Relaxed surfaces of Ti6Sn5 (P63/mmc)

Miller indices refer to the conventional cell with roughly a = 9.1 Å, c = 5.6 Å. A slab's termination, or an adsorbate's site, needn't be the most stable one. Unless it was free, the lattice is the bulk crystal's, which may come from another functional.

A (10-11) slab (20 Sn and 24 Ti atoms), relaxed in RPBE with the first 21 atoms held:
44
Lattice="9.3827 0 0 4.6914 9.9705 0 0 0 22.8088" pbc="T T F"
Sn 2.879 4.505 10.239
Sn 6.504 4.505 10.239
Ti 9.383 9.606 10.157
Ti 2.346 1.711 10.453
Ti 7.037 1.711 10.453
Ti 4.691 6.697 10.453
Sn 9.383 6.697 10.453
Ti 9.383 3.787 10.75
Sn 6.504 8.888 10.668
Sn 12.261 8.888 10.668
Sn 4.691 1.946 12.059
Sn 9.383 1.445 12.415
Ti 7.18 6.497 12.368
Ti 11.585 6.497 12.368
Ti 2.346 3.385 12.808
Ti 7.037 3.385 12.808
Ti 4.691 8.371 12.808
Sn 9.383 8.371 12.808
Ti 2.489 0.274 13.248
Ti 6.894 0.274 13.248
Sn 4.691 5.326 13.2
Sn 9.383 8.292 7.351
Sn 9.383 5.158 7.539
Sn 4.691 8.047 7.688
Ti 2.06 3.229 7.966
Ti 7.322 3.229 7.966
Ti 4.691 5.124 8.127
Ti 7.195 9.916 8.137
Ti 11.571 9.916 8.137
Sn 4.691 1.987 8.226
Sn 9.383 1.435 8.657
Ti 7.131 6.882 8.665
Ti 11.634 6.882 8.665
Sn 9.383 4.717 13.697
Ti 4.691 2.861 14.7
Ti 9.383 0.172 14.965
Ti 2.48 5.046 14.994
Ti 6.903 5.046 14.994
Sn 6.591 7.926 15.058
Sn 12.174 7.926 15.058
Ti 9.383 7.129 15.189
Sn 2.024 2.173 15.534
Sn 7.359 2.173 15.534
Sn 4.691 0.089 15.683

A (10-11) slab (20 Sn and 24 Ti atoms), relaxed in RPBE with the first 22 atoms held:
44
Lattice="9.3827 0 0 4.6914 9.9705 0 0 0 22.8088" pbc="T T F"
Sn 4.691 0.089 5.876
Sn 2.024 2.173 6.025
Sn 7.359 2.173 6.025
Ti 9.383 7.129 6.37
Sn 6.591 7.926 6.501
Sn 12.174 7.926 6.501
Ti 9.383 0.172 6.594
Ti 2.48 5.046 6.564
Ti 6.903 5.046 6.564
Ti 4.691 2.861 6.859
Sn 9.383 4.717 7.862
Ti 2.489 0.274 8.311
Ti 6.894 0.274 8.311
Sn 4.691 5.326 8.359
Ti 2.346 3.385 8.751
Ti 7.037 3.385 8.751
Ti 4.691 8.371 8.751
Sn 9.383 8.371 8.751
Sn 9.383 1.445 9.143
Ti 7.18 6.497 9.191
Ti 11.585 6.497 9.191
Sn 4.691 1.946 9.5
Sn 6.501 8.895 10.866
Sn 12.264 8.895 10.866
Ti 4.691 6.697 11.046
Ti 9.383 3.731 11.056
Ti 2.322 1.731 11.216
Ti 7.06 1.731 11.216
Sn 9.383 6.6 11.158
Sn 2.891 4.528 11.251
Sn 6.491 4.528 11.251
Ti 9.383 9.564 11.44
Ti 7.12 6.866 12.884
Ti 11.646 6.866 12.884
Sn 9.383 1.384 13.032
Sn 4.691 2.005 13.317
Ti 4.691 5.122 13.393
Ti 7.221 9.888 13.42
Ti 11.545 9.888 13.42
Ti 2.037 3.274 13.56
Ti 7.346 3.274 13.56
Sn 4.691 8.037 13.839
Sn 9.383 5.182 14.087
Sn 9.383 8.258 14.221

A (10-11) slab with Cl added as an adsorbate (1 Cl, 20 Sn and 24 Ti atoms), relaxed in RPBE with the first 22 atoms held:
45
Lattice="9.3827 0 0 4.6914 9.9705 0 0 0 22.8088" pbc="T T F"
Sn 9.383 8.292 6.101
Sn 9.383 5.158 6.289
Sn 4.691 8.047 6.438
Ti 2.06 3.229 6.716
Ti 7.322 3.229 6.716
Ti 4.691 5.124 6.877
Ti 7.195 9.916 6.887
Ti 11.571 9.916 6.887
Sn 4.691 1.987 6.976
Sn 9.383 1.435 7.407
Ti 7.131 6.882 7.415
Ti 11.634 6.882 7.415
Ti 9.383 9.606 8.907
Sn 2.879 4.505 8.989
Sn 6.504 4.505 8.989
Ti 2.346 1.711 9.203
Ti 7.037 1.711 9.203
Ti 4.691 6.697 9.203
Sn 9.383 6.697 9.203
Sn 6.504 8.888 9.418
Sn 12.261 8.888 9.418
Ti 9.383 3.787 9.5
Sn 4.691 1.923 10.771
Sn 9.383 1.455 11.092
Ti 7.293 6.42 11.193
Ti 11.472 6.42 11.193
Ti 2.38 3.373 11.584
Ti 7.003 3.373 11.584
Ti 4.691 8.357 11.64
Sn 9.383 8.495 11.562
Sn 4.691 5.353 11.818
Ti 2.497 0.287 11.942
Ti 6.886 0.287 11.942
Sn 9.383 4.633 12.533
Ti 4.691 2.852 13.502
Ti 9.383 0.123 13.692
Ti 2.547 5.047 13.78
Ti 6.836 5.047 13.78
Sn 6.648 7.967 13.815
Sn 12.118 7.967 13.815
Ti 9.383 7.095 13.891
Sn 1.957 2.14 14.224
Sn 7.425 2.14 14.224
Sn 4.691 0.067 14.432
Cl 4.691 4.734 15.251

A (10-11) slab with Cl added as an adsorbate (1 Cl, 20 Sn and 24 Ti atoms), relaxed in RPBE with the first 22 atoms held:
45
Lattice="9.3827 0 0 4.6914 9.9705 0 0 0 22.8088" pbc="T T F"
Sn 9.383 8.292 6.101
Sn 9.383 5.158 6.289
Sn 4.691 8.047 6.438
Ti 2.06 3.229 6.716
Ti 7.322 3.229 6.716
Ti 4.691 5.124 6.877
Ti 7.195 9.916 6.887
Ti 11.571 9.916 6.887
Sn 4.691 1.987 6.976
Sn 9.383 1.435 7.407
Ti 7.131 6.882 7.415
Ti 11.634 6.882 7.415
Ti 9.383 9.606 8.907
Sn 2.879 4.505 8.989
Sn 6.504 4.505 8.989
Ti 2.346 1.711 9.203
Ti 7.037 1.711 9.203
Ti 4.691 6.697 9.203
Sn 9.383 6.697 9.203
Sn 6.504 8.888 9.418
Sn 12.261 8.888 9.418
Ti 9.383 3.787 9.5
Sn 4.7 1.935 10.724
Sn 9.381 1.47 11.109
Ti 7.248 6.473 11.121
Ti 11.534 6.446 11.161
Ti 2.405 3.389 11.578
Ti 6.995 3.377 11.582
Ti 4.661 8.402 11.604
Sn 9.383 8.445 11.67
Ti 2.531 0.333 11.907
Ti 6.861 0.307 11.925
Sn 4.742 5.408 12.058
Sn 9.381 4.684 12.356
Ti 4.686 2.84 13.407
Ti 9.343 0.141 13.707
Sn 6.6 7.958 13.698
Ti 2.455 5.011 13.752
Sn 12.085 7.936 13.808
Ti 7.019 5.064 13.918
Ti 9.299 6.973 14.097
Sn 1.987 2.143 14.234
Sn 7.334 2.115 14.257
Sn 4.68 0.042 14.44
Cl 8.54 5.543 15.879

A (10-11) slab with Cl added as an adsorbate (1 Cl, 20 Sn and 24 Ti atoms), relaxed in RPBE with the first 22 atoms held:
45
Lattice="9.3827 0 0 4.6914 9.9705 0 0 0 22.8088" pbc="T T F"
Sn 4.691 0.089 5.876
Sn 2.024 2.173 6.025
Sn 7.359 2.173 6.025
Ti 9.383 7.129 6.37
Sn 6.591 7.926 6.501
Sn 12.174 7.926 6.501
Ti 9.383 0.172 6.594
Ti 2.48 5.046 6.564
Ti 6.903 5.046 6.564
Ti 4.691 2.861 6.859
Sn 9.383 4.717 7.862
Ti 2.489 0.274 8.311
Ti 6.894 0.274 8.311
Sn 4.691 5.326 8.359
Ti 2.346 3.385 8.751
Ti 7.037 3.385 8.751
Ti 4.691 8.371 8.751
Sn 9.383 8.371 8.751
Sn 9.383 1.445 9.143
Ti 7.18 6.497 9.191
Ti 11.585 6.497 9.191
Sn 4.691 1.946 9.5
Sn 6.496 8.905 10.852
Sn 12.272 8.896 10.86
Ti 9.446 3.75 10.953
Ti 4.714 6.701 11.018
Ti 2.271 1.741 11.164
Ti 7.081 1.731 11.183
Sn 9.382 6.598 11.152
Sn 2.944 4.524 11.274
Sn 6.523 4.521 11.297
Ti 9.388 9.549 11.39
Ti 7.115 6.911 12.861
Ti 11.639 6.884 12.864
Sn 9.333 1.475 13.037
Sn 4.648 1.925 13.161
Ti 7.162 9.904 13.412
Ti 11.561 9.9 13.411
Ti 4.75 5.072 13.513
Ti 2.08 3.233 13.562
Ti 7.206 3.361 13.755
Sn 4.664 8.066 13.79
Sn 9.429 5.172 13.985
Sn 9.374 8.284 14.191
Cl 5.903 4.411 15.568

A (10-11) slab with Cl added as an adsorbate (1 Cl, 20 Sn and 24 Ti atoms), relaxed in RPBE with the first 22 atoms held:
45
Lattice="9.3827 0 0 4.6914 9.9705 0 0 0 22.8088" pbc="T T F"
Sn 4.691 0.089 5.876
Sn 2.024 2.173 6.025
Sn 7.359 2.173 6.025
Ti 9.383 7.129 6.37
Sn 6.591 7.926 6.501
Sn 12.174 7.926 6.501
Ti 9.383 0.172 6.594
Ti 2.48 5.046 6.564
Ti 6.903 5.046 6.564
Ti 4.691 2.861 6.859
Sn 9.383 4.717 7.862
Ti 2.489 0.274 8.311
Ti 6.894 0.274 8.311
Sn 4.691 5.326 8.359
Ti 2.346 3.385 8.751
Ti 7.037 3.385 8.751
Ti 4.691 8.371 8.751
Sn 9.383 8.371 8.751
Sn 9.383 1.445 9.143
Ti 7.18 6.497 9.191
Ti 11.585 6.497 9.191
Sn 4.691 1.946 9.5
Sn 6.499 8.896 10.858
Sn 12.266 8.896 10.858
Ti 9.383 3.738 10.99
Ti 4.691 6.703 10.999
Ti 2.294 1.737 11.185
Ti 7.089 1.737 11.185
Sn 9.383 6.593 11.157
Sn 2.904 4.526 11.278
Sn 6.479 4.526 11.278
Ti 9.383 9.55 11.399
Ti 7.126 6.88 12.872
Ti 11.64 6.88 12.872
Sn 9.383 1.453 13.044
Sn 4.691 1.925 13.197
Ti 7.195 9.894 13.417
Ti 11.57 9.894 13.417
Ti 2.113 3.273 13.616
Ti 7.27 3.273 13.616
Ti 4.691 5.03 13.563
Sn 4.691 8.099 13.739
Sn 9.383 5.158 14.032
Sn 9.383 8.264 14.202
Cl 4.691 4.667 15.819

A (10-11) slab with OH added as an adsorbate (1 H, 1 O, 20 Sn and 24 Ti atoms), relaxed in RPBE with the first 22 atoms held:
46
Lattice="9.3827 0 0 4.6914 9.9705 0 0 0 22.8088" pbc="T T F"
Sn 4.691 0.089 5.876
Sn 2.024 2.173 6.025
Sn 7.359 2.173 6.025
Ti 9.383 7.129 6.37
Sn 6.591 7.926 6.501
Sn 12.174 7.926 6.501
Ti 9.383 0.172 6.594
Ti 2.48 5.046 6.564
Ti 6.903 5.046 6.564
Ti 4.691 2.861 6.859
Sn 9.383 4.717 7.862
Ti 2.489 0.274 8.311
Ti 6.894 0.274 8.311
Sn 4.691 5.326 8.359
Ti 2.346 3.385 8.751
Ti 7.037 3.385 8.751
Ti 4.691 8.371 8.751
Sn 9.383 8.371 8.751
Sn 9.383 1.445 9.143
Ti 7.18 6.497 9.191
Ti 11.585 6.497 9.191
Sn 4.691 1.946 9.5
Sn 6.495 8.91 10.848
Sn 12.271 8.89 10.864
Ti 9.464 3.749 10.973
Ti 4.721 6.702 11.019
Sn 9.39 6.597 11.144
Ti 2.271 1.742 11.172
Ti 7.072 1.721 11.191
Sn 2.95 4.527 11.276
Sn 6.532 4.519 11.286
Ti 9.385 9.545 11.395
Ti 7.133 6.928 12.841
Ti 11.628 6.873 12.875
Sn 9.33 1.475 13.039
Sn 4.636 1.905 13.175
Ti 7.15 9.887 13.415
Ti 11.575 9.889 13.418
Ti 4.781 5.032 13.516
Ti 2.076 3.243 13.561
Ti 7.177 3.386 13.752
Sn 4.673 8.015 13.811
Sn 9.415 5.168 14.01
Sn 9.374 8.292 14.201
O 5.943 4.362 15.07
H 6.367 5.02 15.645

A (10-11) slab with OH added as an adsorbate (1 H, 1 O, 20 Sn and 24 Ti atoms), relaxed in RPBE with the first 22 atoms held:
46
Lattice="9.3827 0 0 4.6914 9.9705 0 0 0 22.8088" pbc="T T F"
Sn 9.383 8.292 6.101
Sn 9.383 5.158 6.289
Sn 4.691 8.047 6.438
Ti 2.06 3.229 6.716
Ti 7.322 3.229 6.716
Ti 4.691 5.124 6.877
Ti 7.195 9.916 6.887
Ti 11.571 9.916 6.887
Sn 4.691 1.987 6.976
Sn 9.383 1.435 7.407
Ti 7.131 6.882 7.415
Ti 11.634 6.882 7.415
Ti 9.383 9.606 8.907
Sn 2.879 4.505 8.989
Sn 6.504 4.505 8.989
Ti 2.346 1.711 9.203
Ti 7.037 1.711 9.203
Ti 4.691 6.697 9.203
Sn 9.383 6.697 9.203
Sn 6.504 8.888 9.418
Sn 12.261 8.888 9.418
Ti 9.383 3.787 9.5
Sn 4.68 1.928 10.722
Sn 9.384 1.465 11.1
Ti 7.229 6.446 11.147
Ti 11.502 6.473 11.139
Ti 2.388 3.369 11.578
Ti 6.97 3.38 11.567
Ti 4.734 8.393 11.611
Sn 9.382 8.439 11.7
Ti 2.52 0.311 11.933
Ti 6.851 0.347 11.918
Sn 4.635 5.397 12.03
Sn 9.373 4.665 12.35
Ti 4.709 2.834 13.405
Ti 9.45 0.151 13.696
Ti 6.904 5.019 13.719
Sn 12.183 7.983 13.71
Sn 6.721 7.938 13.815
Ti 11.768 5.09 13.906
Ti 9.531 6.9 14.133
Sn 7.433 2.185 14.231
Sn 2.062 2.133 14.262
Sn 4.712 0.021 14.441
O 10.427 5.626 15.422
H 9.921 4.884 15.802

A (10-11) slab with OH added as an adsorbate (1 H, 1 O, 20 Sn and 24 Ti atoms), relaxed in RPBE with the first 22 atoms held:
46
Lattice="9.3827 0 0 4.6914 9.9705 0 0 0 22.8088" pbc="T T F"
Sn 9.383 8.292 6.101
Sn 9.383 5.158 6.289
Sn 4.691 8.047 6.438
Ti 2.06 3.229 6.716
Ti 7.322 3.229 6.716
Ti 4.691 5.124 6.877
Ti 7.195 9.916 6.887
Ti 11.571 9.916 6.887
Sn 4.691 1.987 6.976
Sn 9.383 1.435 7.407
Ti 7.131 6.882 7.415
Ti 11.634 6.882 7.415
Ti 9.383 9.606 8.907
Sn 2.879 4.505 8.989
Sn 6.504 4.505 8.989
Ti 2.346 1.711 9.203
Ti 7.037 1.711 9.203
Ti 4.691 6.697 9.203
Sn 9.383 6.697 9.203
Sn 6.504 8.888 9.418
Sn 12.261 8.888 9.418
Ti 9.383 3.787 9.5
Sn 4.691 1.918 10.768
Sn 9.383 1.445 11.078
Ti 7.302 6.405 11.198
Ti 11.463 6.405 11.199
Ti 2.36 3.36 11.592
Ti 7.023 3.36 11.592
Ti 4.692 8.34 11.645
Sn 9.383 8.49 11.556
Sn 4.691 5.333 11.733
Ti 2.496 0.281 11.96
Ti 6.887 0.28 11.961
Sn 9.383 4.638 12.634
Ti 4.692 2.842 13.48
Ti 9.384 0.146 13.672
Ti 2.675 5.004 13.772
Ti 6.708 5.004 13.772
Sn 6.637 7.958 13.827
Sn 12.131 7.958 13.827
Ti 9.384 7.141 13.909
Sn 1.973 2.147 14.27
Sn 7.411 2.147 14.27
Sn 4.693 0.074 14.438
O 4.692 4.617 14.718
H 4.692 4.382 15.663

A (10-11) slab with OH added as an adsorbate (1 H, 1 O, 20 Sn and 24 Ti atoms), relaxed in RPBE with the first 22 atoms held:
46
Lattice="9.3827 0 0 4.6914 9.9705 0 0 0 22.8088" pbc="T T F"
Sn 9.383 8.292 6.101
Sn 9.383 5.158 6.289
Sn 4.691 8.047 6.438
Ti 2.06 3.229 6.716
Ti 7.322 3.229 6.716
Ti 4.691 5.124 6.877
Ti 7.195 9.916 6.887
Ti 11.571 9.916 6.887
Sn 4.691 1.987 6.976
Sn 9.383 1.435 7.407
Ti 7.131 6.882 7.415
Ti 11.634 6.882 7.415
Ti 9.383 9.606 8.907
Sn 2.879 4.505 8.989
Sn 6.504 4.505 8.989
Ti 2.346 1.711 9.203
Ti 7.037 1.711 9.203
Ti 4.691 6.697 9.203
Sn 9.383 6.697 9.203
Sn 6.504 8.888 9.418
Sn 12.261 8.888 9.418
Ti 9.383 3.787 9.5
Sn 4.691 1.924 10.721
Sn 9.383 1.464 11.105
Ti 7.252 6.45 11.155
Ti 11.513 6.45 11.155
Ti 2.401 3.38 11.574
Ti 6.982 3.38 11.574
Ti 4.691 8.394 11.617
Sn 9.383 8.442 11.699
Ti 2.52 0.322 11.932
Ti 6.863 0.322 11.932
Sn 4.691 5.398 12.002
Sn 9.383 4.651 12.362
Ti 4.691 2.848 13.395
Ti 9.383 0.127 13.706
Ti 2.455 5.02 13.766
Ti 6.928 5.02 13.766
Sn 6.655 7.945 13.77
Sn 12.11 7.945 13.77
Sn 1.99 2.163 14.241
Sn 7.393 2.163 14.241
Ti 9.383 6.889 14.171
Sn 4.691 0.031 14.426
O 9.383 5.765 15.636
H 9.383 4.87 16.008

A (10-11) slab (20 Sn and 24 Ti atoms), relaxed in RPBE with the first 22 atoms held:
44
Lattice="9.3827 0 0 4.6914 9.9705 0 0 0 22.8088" pbc="T T F"
Sn 9.383 8.292 6.101
Sn 9.383 5.158 6.289
Sn 4.691 8.047 6.438
Ti 2.06 3.229 6.716
Ti 7.322 3.229 6.716
Ti 4.691 5.124 6.877
Ti 7.195 9.916 6.887
Ti 11.571 9.916 6.887
Sn 4.691 1.987 6.976
Sn 9.383 1.435 7.407
Ti 7.131 6.882 7.415
Ti 11.634 6.882 7.415
Ti 9.383 9.606 8.907
Sn 2.879 4.505 8.989
Sn 6.504 4.505 8.989
Ti 2.346 1.711 9.203
Ti 7.037 1.711 9.203
Ti 4.691 6.697 9.203
Sn 9.383 6.697 9.203
Sn 6.504 8.888 9.418
Sn 12.261 8.888 9.418
Ti 9.383 3.787 9.5
Sn 4.691 1.922 10.748
Sn 9.382 1.458 11.08
Ti 7.278 6.437 11.183
Ti 11.488 6.439 11.184
Ti 2.377 3.368 11.576
Ti 7.006 3.368 11.576
Ti 4.691 8.385 11.635
Sn 9.382 8.512 11.561
Ti 2.49 0.299 11.968
Ti 6.893 0.298 11.968
Sn 4.692 5.39 11.973
Sn 9.383 4.643 12.469
Ti 4.691 2.863 13.418
Ti 9.385 0.198 13.678
Ti 2.474 5.064 13.748
Ti 6.91 5.061 13.748
Sn 6.623 7.96 13.827
Sn 12.144 7.962 13.827
Ti 9.384 7.104 13.873
Sn 2.032 2.175 14.285
Sn 7.348 2.172 14.287
Sn 4.691 0.084 14.431
